Relaxed structures: amorphous SiO2/HfO2 with an oxide layer of 75% Sn and 25% Dy

Each slab has the added oxide between SiO2 below and HfO2 above. Learned potentials melted, quenched and relaxed it. DFT then relaxed only its middle, for up to 12 steps.

A slab (Dy2Hf24O111Si24Sn6), relaxed in r2SCAN:
167
Lattice="10.5 0 0 0 10.5 0 0 0 29" pbc="T T F"
O 3.506 0.895 5.148
O 6.03 0.002 5.276
O 0.724 1.404 5.299
O 8.492 1.073 5.376
O 3.828 8.836 5.587
Si 4.524 10.298 5.811
Si 2.151 1.126 6.031
O 1.508 7.546 6.149
Si 7.138 0.727 6.221
Si 9.848 1.529 6.156
O 7.426 4.479 6.205
O 4.62 3.964 6.261
O 1.972 4.996 6.357
O 9.909 5.659 6.439
O 9.697 3.078 6.562
Si 2.565 8.672 6.632
O 6.497 2.115 6.792
Si 0.924 6.165 6.823
O 1.912 10.171 6.753
O 2.488 2.455 6.927
Si 6.124 3.7 6.864
Si 3.104 3.962 6.928
Si 8.919 4.444 6.91
O 4.598 0.019 7.449
O 7.571 10.186 7.405
O 9.974 0.565 7.469
O 3.237 8.404 8.106
Si 8.942 10.105 8.287
O 6.092 4.233 8.407
O 3.309 4.565 8.393
O 0.801 6.593 8.392
O 8.658 4.427 8.529
O 9.435 8.549 8.521
Si 4.135 9.627 8.734
Si 7.263 4.801 9.371
Si 10.463 7.575 9.434
O 5.371 8.694 9.367
O 8.634 0.386 9.644
O 6.926 6.398 9.61
O 3.228 2.448 9.691
Si 2.977 4.022 9.853
O 3.596 10.472 9.956
O 1.414 4.121 10.297
Si 6.209 7.708 10.347
O 1.062 8.344 10.398
O 9.452 6.92 10.527
Si 3.963 1.398 10.613
O 5.555 1.739 10.571
O 7.214 3.862 10.734
O 7.403 8.867 10.872
O 3.904 4.683 11.022
Si 8.098 10.337 11.027
Si 6.556 2.592 11.52
O 7.7 1.33 11.727
O 5.621 7.192 11.723
Si 0.898 3.712 11.783
O 0.306 2.215 11.895
O 2.407 6.594 11.864
Si 1.589 7.982 11.932
O 3.44 1.445 12.115
O 9.271 10 12.087
O 10.242 4.756 12.18
Sn 9.023 7.749 12.299
Si 3.175 5.282 12.379
O 2.557 9.123 12.511
O 2.127 4.08 12.809
Sn 9.409 1.409 13.019
O 6.043 2.899 12.998
O 0.344 7.782 12.954
O 8.245 5.951 13.112
Sn 3.579 10.49 13.374
Si 9.338 4.822 13.492
O 5.433 10.057 13.637
O 8.679 3.314 13.662
O 4.074 5.543 13.686
O 7.696 8.299 13.656
Dy 6.117 6.596 13.762
O 10.465 0.631 14.424
O 7.725 0.958 14.534
O 10.151 5.183 14.846
O 3.004 1.048 14.886
Sn 6.915 2.958 14.858
Sn 6.914 9.602 14.884
O 6.266 4.831 15.062
O 5.761 8.085 15.622
Dy 4.005 4.542 15.702
O 1.759 6.772 15.695
Si 0.75 5.524 15.99
Sn 9.525 0.809 16.12
Si 2.256 0.579 16.221
O 5.398 2.618 16.208
O 8.515 2.625 16.246
O 8.534 9.51 16.237
O 1.763 9.565 16.198
O 1.739 4.263 16.312
O 0.975 1.56 16.585
O 4.079 6.108 17.247
O 10.47 6.208 17.307
Hf 1.703 7.898 17.341
O 3.202 1.001 17.503
Hf 5.273 7.706 17.605
O 7.153 6.796 17.723
O 3.592 3.709 18.013
O 6.968 4.155 17.972
O 3.52 8.753 17.975
O 6.7 9.283 17.985
Hf 1.757 2.818 18.099
Hf 8.519 8.241 18.064
O 10.495 8.842 18.076
O 9.552 1.047 18.179
Hf 8.617 2.967 18.23
O 10.472 3.762 18.195
Hf 5.415 2.763 18.256
O 7.156 1.709 18.735
O 1.869 6.548 19.049
Hf 3.582 5.397 19.312
Hf 0.092 5.472 19.34
Hf 3.363 10.366 19.331
O 1.569 1.26 19.42
Hf 7.048 5.573 19.423
O 4.899 1.222 19.45
O 5.245 6.62 19.47
O 8.906 6.695 19.489
Hf 0.082 10.362 19.484
Hf 6.628 10.491 19.551
O 8.591 9.489 19.826
O 1.797 4.122 19.869
O 5.261 4.09 19.901
O 8.672 4.145 19.941
O 1.724 9.268 19.961
O 5.064 9.304 20.003
O 3.438 0.025 21.573
O 6.942 0.026 21.574
O 10.443 0.027 21.569
O 3.43 5.276 21.565
O 6.934 5.275 21.561
O 10.445 5.276 21.565
O 3.441 2.749 21.765
O 10.444 2.749 21.767
O 6.946 2.75 21.762
O 3.437 8 21.766
O 6.939 8 21.757
O 10.438 8.001 21.76
Hf 5.191 3.865 22.047
Hf 8.695 3.864 22.049
Hf 1.692 3.867 22.053
Hf 1.687 9.117 22.053
Hf 5.189 9.117 22.057
Hf 8.69 9.117 22.053
Hf 6.936 6.53 23.145
Hf 3.443 1.28 23.156
Hf 6.944 1.282 23.156
Hf 10.444 1.278 23.157
Hf 3.435 6.527 23.15
Hf 10.438 6.531 23.15
O 1.688 5.237 23.527
O 5.185 5.236 23.516
O 8.688 5.239 23.517
O 1.69 10.486 23.528
O 5.192 10.487 23.529
O 8.697 10.487 23.526
O 1.694 2.429 23.583
O 5.195 2.429 23.576
O 8.693 2.43 23.583
O 1.684 7.68 23.58
O 5.189 7.677 23.578
O 8.685 7.679 23.577

A slab (Dy2Hf24O111Si24Sn6), relaxed in r2SCAN:
167
Lattice="10.5 0 0 0 10.5 0 0 0 29" pbc="T T F"
O 3.889 1.062 5.248
O 4.682 3.587 5.164
O 5.248 6.187 5.242
O 7.399 4.626 5.276
O 4.439 8.883 5.338
O 2.062 2.992 5.601
O 0.279 1.008 5.681
Si 5.783 4.693 5.66
Si 3.622 2.554 5.887
O 9.86 3.636 5.852
O 8.658 9.953 5.937
O 9.553 6.292 6.01
Si 5.192 7.603 6.036
Si 4.602 10.347 6.046
O 6.201 0.14 6.213
Si 0.587 2.57 6.173
Si 8.778 4.847 6.177
O 6.732 8.081 6.313
O 0.325 8.695 6.448
Si 10.162 10.208 6.478
Si 7.301 9.563 6.716
Si 10.303 7.266 7.102
O 5.727 4.439 7.252
O 4.367 7.405 7.407
O 3.867 2.398 7.507
O 4.069 10.345 7.591
O 8.222 4.952 7.723
O 1.017 6.368 7.718
O 0.714 2.523 7.788
O 10.142 0.188 8.032
O 9.318 7.638 8.346
O 7.586 9.566 8.319
Si 6.739 4.906 8.41
Si 4.22 1.172 8.533
Si 10.347 1.604 8.8
Si 4.479 6.776 8.88
O 5.716 0.912 9.095
O 5.962 6.122 9.113
Si 1.516 5.783 9.193
O 3.149 5.957 9.218
O 9.302 2.784 9.255
O 6.853 3.685 9.488
Si 6.969 10.477 9.538
O 1.358 4.28 9.706
O 3.302 1.204 9.884
Si 9.795 7.675 9.916
O 4.51 8.062 9.865
O 7.879 1.124 10.187
O 0.558 1.246 10.232
Si 7.967 2.743 10.189
O 0.592 6.744 10.166
O 10.275 9.178 10.295
O 6.929 9.403 10.708
O 8.515 7.294 10.838
Si 0.431 10.349 11.143
Si 3.347 0.492 11.406
Dy 1.588 3.107 11.424
Si 4.672 8.321 11.441
O 4.551 9.951 11.594
O 1.965 10.125 11.556
O 8.043 3.217 11.729
Si 7.463 8.222 11.673
O 6.008 7.593 12.061
O 3.456 7.602 12.196
O 9.949 0.24 12.325
O 3.307 1.761 12.429
O 0.934 4.748 12.463
O 5.912 2.137 12.974
O 8.144 8.839 12.983
Si 7.358 2.834 13.188
Si 0.342 5.747 13.57
O 9.276 6.121 13.641
O 1.196 7.121 13.713
Si 9.787 0.925 13.798
O 8.429 1.799 13.845
O 0.598 1.96 13.792
Sn 3.098 6.95 13.945
O 7.187 4.124 14.164
O 3.91 5.157 14.18
O 4.083 10.128 14.337
Sn 4.642 1.533 14.361
Sn 8.778 8.462 14.754
O 9.743 10.225 14.903
O 0.619 4.87 14.973
Sn 1.225 3.027 15.391
Sn 5.295 4.758 15.498
Dy 8.795 4.949 15.486
O 6.258 0.552 15.605
O 3.034 2.139 15.561
O 3.668 7.74 15.644
O 6.933 8.287 15.681
Sn 5.185 9.334 15.747
O 5.5 2.846 15.812
O 9.801 7.251 15.866
O 9.845 2.876 16.132
O 6.771 5.756 16.206
O 1.726 3.408 17.345
O 4.33 5.442 17.286
Hf 6.486 1.625 17.376
O 4.616 0.348 17.482
O 1.444 8.547 17.477
O 8.35 0.588 17.569
O 8.722 5.814 17.631
O 1.413 6.036 17.607
O 5.064 8.251 17.555
O 1.256 0.895 17.713
Hf 6.908 7.207 17.662
Hf 3.063 7.27 17.71
O 8.466 8.383 17.707
Hf 9.876 1.896 17.877
Hf 3.134 1.969 17.931
Hf 10.283 7.329 17.857
O 7.863 3.088 18.015
O 5.087 2.822 18.324
Hf 1.392 4.625 19.052
Hf 4.685 4.6 19.115
Hf 1.4 9.873 19.081
O 10.199 3.44 19.161
Hf 8.501 4.605 19.154
Hf 4.935 9.701 19.189
Hf 8.365 9.797 19.164
O 6.577 5.66 19.332
O 3.166 8.655 19.252
O 6.542 0.661 19.438
O 2.992 3.417 19.436
O 6.657 8.557 19.404
O 10.215 8.733 19.371
O 3.153 6 19.529
O 3.125 0.699 19.579
O 10.018 0.709 19.62
O 10.179 5.967 19.612
O 1.356 4.805 21.239
O 4.855 4.805 21.239
O 8.35 4.806 21.242
O 1.366 10.055 21.235
O 4.867 10.055 21.24
O 8.361 10.057 21.236
O 1.358 2.084 21.429
O 4.86 2.083 21.436
O 8.359 2.087 21.433
O 1.36 7.333 21.433
O 4.862 7.334 21.435
O 8.361 7.334 21.434
Hf 3.109 0.97 21.719
Hf 6.61 0.97 21.722
Hf 10.109 0.972 21.715
Hf 3.11 6.221 21.72
Hf 6.609 6.219 21.723
Hf 10.109 6.221 21.722
Hf 1.356 3.556 22.822
Hf 4.856 3.558 22.825
Hf 8.356 3.557 22.826
Hf 1.363 8.808 22.821
Hf 4.864 8.807 22.826
Hf 8.363 8.807 22.823
O 3.104 2.412 23.245
O 10.108 2.409 23.246
O 3.105 4.855 23.197
O 6.599 4.852 23.2
O 10.101 4.852 23.196
O 3.111 7.664 23.245
O 10.113 7.661 23.249
O 3.114 10.106 23.197
O 6.615 10.104 23.198
O 10.112 10.103 23.188
O 6.608 2.41 23.25
O 6.613 7.66 23.25

A slab (Dy2Hf24O111Si24Sn6), relaxed in r2SCAN:
167
Lattice="10.5 0 0 0 10.5 0 0 0 29" pbc="T T F"
O 6.337 0.711 5.143
O 6.951 3.549 5.074
O 4.456 2.57 5.444
O 8.089 6.135 5.399
O 9.718 8.455 5.456
Si 6.037 2.273 5.585
O 7.079 8.586 5.625
O 1.895 8.942 5.608
O 0.237 0.528 5.75
Si 7.242 4.876 6.046
Si 8.378 7.651 5.991
Si 0.393 9.435 6.049
O 2.039 2.406 6.081
O 3.613 6.975 6.135
O 4.548 9.423 6.115
Si 6.135 9.835 6.065
O 5.799 5.492 6.439
Si 3.227 8.515 6.463
O 9.952 2.892 6.572
Si 0.662 1.818 6.657
Si 3.451 2.865 6.7
O 3.433 4.455 6.982
Si 4.321 5.8 7.006
O 6.229 2.314 7.183
O 8.01 4.345 7.39
O 8.595 7.397 7.579
O 6.647 10.227 7.562
O 0.296 9.447 7.662
Si 8.977 3.139 7.854
O 2.76 8.645 8.037
O 3.767 2.085 8.117
Si 6.831 1.205 8.183
O 0.946 1.65 8.267
O 8.358 1.677 8.285
O 4.397 6.359 8.502
Si 1.286 8.733 8.724
O 0.512 7.299 8.901
Si 9.365 7.417 9.017
O 5.251 4.02 9.111
O 9.842 3.421 9.216
Si 4.721 2.53 9.37
O 5.942 1.448 9.499
Si 0.664 2.54 9.644
Si 4.797 5.433 9.761
O 9.098 8.858 9.768
O 8.683 6.353 10.049
O 1.321 9.329 10.207
O 1.624 3.706 10.251
O 6.079 6.02 10.459
O 0.689 1.37 10.802
O 3.591 5.356 10.788
O 4.097 2.615 10.852
O 7.924 0.206 11.124
O 3.201 0.297 11.058
Si 7.433 6.489 11.114
Si 1.606 0.076 11.236
Si 8.365 9.16 11.168
Si 2.153 4.833 11.323
O 7.176 8.09 11.382
O 1.243 6.128 11.521
Si 4.067 1.374 11.893
O 5.576 0.867 12.117
Si 7.145 1.131 12.191
O 7.593 2.685 12.21
O 7.668 5.714 12.493
O 9.332 8.853 12.469
Dy 0.892 7.854 12.642
O 1.335 9.948 12.669
O 2.426 4.173 12.809
O 3.375 1.743 13.281
Sn 8.186 4.086 13.471
O 7.585 0.481 13.655
O 10.034 4.627 13.665
O 4.53 5.021 14.207
Si 2.956 4.616 14.267
Sn 8.972 9.059 14.481
O 10.305 7.515 14.564
O 4.828 10.196 14.729
O 2.022 5.891 14.761
O 5.885 2.296 14.895
Si 7.233 1.414 14.982
Sn 4.04 1.516 15.112
O 8.454 2.502 15.083
O 9.974 0.007 15.176
O 7.439 8.047 15.211
O 7.463 4.785 15.256
Sn 0.098 5.649 15.287
O 2.817 3.42 15.442
Dy 0.517 1.782 15.582
Sn 5.696 5.553 15.698
O 2.424 0.619 15.872
Sn 5.79 9.037 15.888
O 4.789 7.286 16.046
O 7.234 0.23 16.093
O 10.387 3.878 16.209
Hf 8.511 3.728 17.075
O 9.731 6.131 17.139
O 4.232 1.984 17.348
O 4.608 4.964 17.27
O 9.56 1.802 17.389
O 4.208 9.253 17.456
O 1.969 5.616 17.587
O 7.106 5.577 17.577
O 1.703 9.006 17.642
O 1.621 2.124 17.705
O 7.125 2.28 17.713
Hf 2.994 7.428 17.726
O 6.77 8.893 17.703
O 9.304 9.083 17.654
Hf 2.963 3.745 17.775
Hf 2.864 0.325 17.87
Hf 8.208 0.34 17.956
Hf 8.238 7.341 17.995
O 9.586 3.95 18.87
Hf 0.396 5.608 19.015
Hf 5.583 2.132 19.072
Hf 0.197 2.153 19.133
Hf 5.671 5.415 19.116
O 4.395 7.234 19.095
Hf 0.272 9.08 19.128
Hf 5.425 9.102 19.199
O 4.27 3.732 19.332
O 4.372 0.379 19.351
O 9.634 0.362 19.445
O 9.641 7.256 19.425
O 1.627 0.298 19.54
O 6.882 0.29 19.521
O 1.591 3.878 19.525
O 1.694 7.32 19.502
O 6.903 7.247 19.602
O 6.793 3.843 19.659
O 0.483 2.069 21.228
O 5.732 2.07 21.234
O 0.483 5.57 21.229
O 5.732 5.569 21.235
O 0.484 9.069 21.23
O 5.733 9.069 21.234
O 3.01 2.064 21.43
O 8.258 2.065 21.43
O 3.01 5.565 21.428
O 8.259 5.565 21.429
O 3.012 9.065 21.426
O 8.261 9.064 21.43
Hf 1.899 0.314 21.713
Hf 7.148 0.313 21.719
Hf 1.898 3.814 21.713
Hf 7.147 3.815 21.718
Hf 1.898 7.314 21.712
Hf 7.147 7.314 21.718
Hf 4.483 2.063 22.819
Hf 9.736 2.064 22.814
Hf 4.482 5.564 22.818
Hf 9.735 5.564 22.815
Hf 4.483 9.063 22.817
Hf 9.736 9.063 22.816
O 0.53 0.318 23.186
O 3.338 0.314 23.241
O 5.779 0.316 23.191
O 8.59 0.314 23.242
O 0.53 3.816 23.185
O 3.338 3.815 23.241
O 5.779 3.816 23.192
O 8.59 3.815 23.241
O 0.531 7.317 23.187
O 3.337 7.314 23.24
O 5.779 7.317 23.192
O 8.59 7.314 23.243

A slab (Dy2Hf24O111Si24Sn6), relaxed in r2SCAN:
167
Lattice="10.5 0 0 0 10.5 0 0 0 29" pbc="T T F"
O 7.549 8.555 5.043
O 9.002 6.321 5.225
O 10.416 8.448 5.18
O 5.518 10.246 5.388
O 6.22 2.295 5.575
Si 8.935 7.883 5.585
O 3.552 1.296 5.685
O 8.865 1.651 5.768
O 2.024 6.709 5.837
O 2.268 9.375 5.796
O 0.997 1.225 5.913
O 8.237 4.099 6.035
O 0.493 4.634 5.983
Si 5.123 1.172 6.065
Si 1.264 8.144 6.084
Si 6.49 9.203 6.122
Si 2.34 0.419 6.319
Si 7.66 2.62 6.287
Si 9.44 5.14 6.253
Si 10.136 1.412 6.738
Si 1.809 5.321 6.704
O 3.163 4.462 7.006
O 5.609 8.139 6.978
O 8.773 8.165 7.193
O 7.305 10.165 7.17
O 9.89 0.076 7.616
O 0.75 8.021 7.633
O 5.156 1.197 7.703
O 9.471 5.821 7.731
O 10.246 2.674 7.767
O 2.434 0.303 7.929
O 7.465 2.416 7.891
Si 8.641 9.618 7.895
O 1.423 5.681 8.257
O 5.323 3.706 8.403
Si 4.047 4.688 8.398
O 4.529 6.225 8.409
Si 0.167 6.698 8.429
Si 5.025 7.752 8.454
Si 6.013 2.256 8.6
O 3.753 8.69 8.87
Si 2.988 10.059 9.288
Si 10.226 2.604 9.401
O 6.201 7.862 9.547
O 8.3 9.434 9.468
O 3.333 4.318 9.79
O 0.872 3.606 9.888
O 10.271 7.012 9.947
O 0.114 1.165 9.973
O 6.25 1.785 10.08
O 3.973 0.499 10.21
O 8.889 3.135 10.15
O 1.758 9.728 10.293
Si 7.169 8.783 10.461
Si 2.04 4.298 10.695
Si 5.375 0.761 10.975
Si 0.669 0.137 11.099
O 6.219 9.917 11.149
O 1.579 5.723 11.267
Si 0.07 6.332 11.406
Si 8.939 3.664 11.688
O 9.419 5.207 11.697
O 7.777 7.943 11.693
O 9.96 9.882 11.758
O 2.249 3.436 12.108
O 4.942 4.302 12.091
O 1.437 0.988 12.303
O 5.308 1.622 12.348
O 7.488 3.36 12.345
O 10.092 2.842 12.509
Si 5.9 3.141 12.602
O 0.143 7.36 12.619
Si 1.117 2.459 12.86
Sn 9.146 8.566 12.975
Dy 3.595 4.45 13.75
O 8.355 9.941 14.092
O 5.636 3.275 14.259
O 1.449 2.847 14.424
O 2.078 5.772 14.43
O 4.684 6.479 14.627
O 8.695 7.063 14.576
O 8.819 3.869 14.875
Dy 6.641 6.968 15.37
Sn 7.125 3.239 15.569
Sn 3.045 6.924 15.611
Sn 10.413 3.171 15.756
O 9.979 1.271 15.879
Sn 8.617 10.306 15.986
O 2.285 8.593 16.14
O 7.05 1.412 16.249
Sn 9.828 6.833 16.199
O 6.635 5.009 16.269
O 7.052 8.835 16.33
O 0.375 5.116 16.361
O 10.055 8.794 16.513
O 3.151 6.199 17.504
O 8.412 6.591 17.668
O 0.256 3.184 17.898
O 8.062 3.37 17.915
Hf 1.432 8.935 17.896
O 2.778 0.09 17.969
O 2.756 3.313 17.998
O 5.753 6.934 18
O 8.126 10.434 18.012
O 5.572 3.335 18.102
O 0.56 6.945 18.077
O 0.298 0.08 18.188
Hf 1.587 5.022 18.242
O 5.564 10.403 18.189
Hf 6.842 5.08 18.326
Hf 6.747 8.743 18.315
Hf 6.795 1.629 18.386
Hf 1.629 1.645 18.526
O 2.977 8.466 19.277
Hf 4.173 6.825 19.427
Hf 9.369 3.366 19.531
Hf 9.521 6.885 19.529
Hf 4.09 10.327 19.541
Hf 4.153 3.383 19.561
Hf 9.425 10.351 19.605
O 8.248 8.518 19.651
O 8.243 1.646 19.827
O 2.978 5.172 19.779
O 8.279 5.157 19.785
O 0.294 5.054 19.886
O 3.003 1.64 19.962
O 5.492 1.642 20.026
O 5.514 5.138 19.954
O 5.422 8.595 20.009
O 0.243 8.659 19.974
O 0.263 1.722 20.062
O 4.345 3.384 21.672
O 9.597 3.387 21.662
O 4.346 6.881 21.671
O 9.598 6.88 21.662
O 4.35 10.381 21.67
O 9.601 10.379 21.662
O 1.625 3.375 21.864
O 6.872 3.38 21.867
O 1.625 6.875 21.866
O 6.874 6.878 21.867
O 1.628 10.376 21.861
O 6.875 10.378 21.863
Hf 0.515 1.625 22.146
Hf 0.512 5.126 22.149
Hf 0.515 8.625 22.146
Hf 5.762 1.628 22.155
Hf 5.76 5.13 22.157
Hf 5.763 8.629 22.155
Hf 8.35 3.379 23.249
Hf 8.351 10.377 23.247
Hf 3.096 3.375 23.256
Hf 3.097 6.875 23.256
Hf 8.351 6.877 23.25
Hf 3.097 10.375 23.253
O 4.393 1.629 23.627
O 9.645 1.631 23.616
O 4.391 5.13 23.63
O 9.643 5.131 23.623
O 4.393 8.627 23.627
O 9.645 8.627 23.618
O 1.951 1.623 23.677
O 7.206 1.628 23.677
O 1.95 5.123 23.679
O 7.203 5.128 23.68
O 1.951 8.627 23.677
O 7.205 8.63 23.678

A slab (Dy2Hf24O111Si24Sn6), relaxed in r2SCAN:
167
Lattice="10.5 0 0 0 10.5 0 0 0 29" pbc="T T F"
O 5.884 4.93 5.116
O 6.747 2.186 5.203
O 7.482 9.965 5.269
O 4.007 6.961 5.401
O 6.456 7.503 5.414
O 4.28 2.982 5.565
O 2.08 8.963 5.609
O 2.395 1.121 5.685
O 1.597 6.34 5.738
Si 5.82 3.424 5.772
O 1.711 3.65 5.769
Si 5.43 6.338 5.844
Si 7.099 0.85 6.069
Si 2.645 7.499 6.09
O 8.898 7.745 6.127
Si 7.484 8.54 6.08
Si 2.865 2.581 6.205
O 9.919 5.189 6.188
Si 1.023 4.974 6.38
Si 1.762 10.338 6.439
O 0.201 0.15 6.769
O 5.765 0.5 6.969
Si 9.241 6.435 7.017
O 8.332 1.097 7.089
O 6.34 3.605 7.313
O 5.428 6.012 7.459
O 7.07 8.876 7.629
O 7.943 5.783 7.709
O 2.886 7.628 7.695
O 3.097 2.569 7.805
Si 9.657 0.679 7.899
O 2.472 10.2 7.883
O 1.308 4.886 7.982
Si 6.574 5.019 8.096
O 10.321 6.966 8.139
Si 6.027 9.979 8.219
Si 3.154 8.936 8.617
O 10.076 2.051 8.694
O 4.735 9.194 8.747
Si 0.47 5.718 9.065
O 9.122 10.428 9.284
Si 3.31 2.898 9.379
O 6.591 10.381 9.631
O 10.09 4.483 9.682
O 6.466 4.924 9.68
O 3.906 4.383 9.766
Si 0.174 2.949 9.931
O 4.478 1.894 10.01
O 1.814 2.827 10.007
O 2.362 8.804 9.975
O 1.391 6.262 10.243
Si 7.936 0.288 10.383
Si 5.203 4.77 10.681
O 7.238 1.703 10.95
Si 5.622 2.005 11.222
O 10.202 2.529 11.436
O 5.06 6.133 11.543
Si 2.242 8.962 11.551
O 5.536 3.561 11.697
O 8.292 9.855 11.656
Si 1.235 6.361 11.853
O 1.92 10.424 12.046
O 1.076 7.959 12.113
O 3.662 8.354 12.127
O 5.025 1.117 12.446
O 0.068 5.453 12.406
O 2.657 5.927 12.546
Si 4.022 6.829 12.556
Sn 10.233 3.644 13.101
Si 8.212 9.724 13.264
O 8.295 3.675 13.501
O 6.687 9.497 13.802
O 8.845 0.608 13.902
O 9.092 8.494 13.865
Dy 1.571 0.505 13.979
Sn 5.22 0.203 14.128
O 4.504 6.967 14.099
O 1.148 2.584 14.234
O 3.467 9.932 14.636
O 10.302 4.636 15.026
O 1.257 7.71 15.058
Sn 8.249 4.423 15.298
Sn 3.195 7.809 15.286
O 5.789 1.457 15.551
O 6.256 4.123 15.645
Hf 9.949 8.18 15.588
O 0.336 10.15 15.568
Hf 9.227 0.776 15.847
Dy 1.674 4.205 15.991
O 8.603 6.303 16.126
Si 5.401 2.897 16.235
O 8.676 2.681 16.358
O 3.729 2.941 16.364
O 2.926 6.011 16.369
O 8.407 9.592 16.408
O 4.067 8.477 16.916
O 5.626 2.877 17.907
O 10.286 4.316 17.92
O 9.896 7.962 17.86
O 9.945 0.899 17.977
O 2.146 0.859 18.108
Sn 8.808 6.154 18.112
O 1.878 7.976 18.183
O 7.517 0.904 18.303
O 2.452 4.297 18.283
O 7.699 4.488 18.29
Hf 3.245 6.408 18.314
O 7.432 7.746 18.324
Hf 8.759 2.681 18.417
Sn 3.196 9.559 18.385
Hf 3.527 2.437 18.499
Hf 8.471 9.565 18.451
O 4.541 0.5 18.686
O 5.039 5.803 18.953
O 4.2 8.124 19.411
Hf 0.713 0.872 19.633
Hf 6.144 4.28 19.649
Hf 6.113 1.071 19.716
Hf 0.859 4.348 19.651
Hf 0.588 7.903 19.701
O 10.026 6.124 19.751
Hf 6.065 7.62 19.754
O 10.122 2.641 19.903
O 9.934 9.62 19.896
O 2.092 2.542 20.115
O 4.776 2.735 20.11
O 2.07 6.135 20.091
O 6.973 9.594 20.075
O 2.01 9.672 20.148
O 7.428 2.656 20.157
O 7.195 6.013 20.294
O 0.883 0.864 21.829
O 6.135 0.862 21.831
O 0.88 4.351 21.839
O 6.13 4.351 21.833
O 0.882 7.85 21.829
O 6.133 7.852 21.826
O 3.408 0.854 22.02
O 8.658 0.858 22.027
O 3.404 4.35 22.033
O 8.655 4.355 22.036
O 3.404 7.848 22.017
O 8.655 7.856 22.024
Hf 2.288 2.602 22.319
Hf 7.54 2.605 22.321
Hf 2.288 6.099 22.318
Hf 7.54 6.104 22.316
Hf 2.292 9.602 22.306
Hf 7.543 9.606 22.314
Hf 4.874 0.851 23.41
Hf 10.127 0.855 23.414
Hf 4.875 4.349 23.416
Hf 10.124 4.354 23.422
Hf 4.873 7.849 23.406
Hf 10.124 7.854 23.411
O 0.916 2.601 23.793
O 3.724 2.597 23.845
O 6.164 2.603 23.79
O 8.976 2.604 23.85
O 0.914 6.106 23.79
O 3.725 6.104 23.842
O 6.164 6.103 23.782
O 8.974 6.109 23.844
O 0.916 9.606 23.773
O 3.725 9.599 23.831
O 6.163 9.602 23.778
O 8.977 9.605 23.842
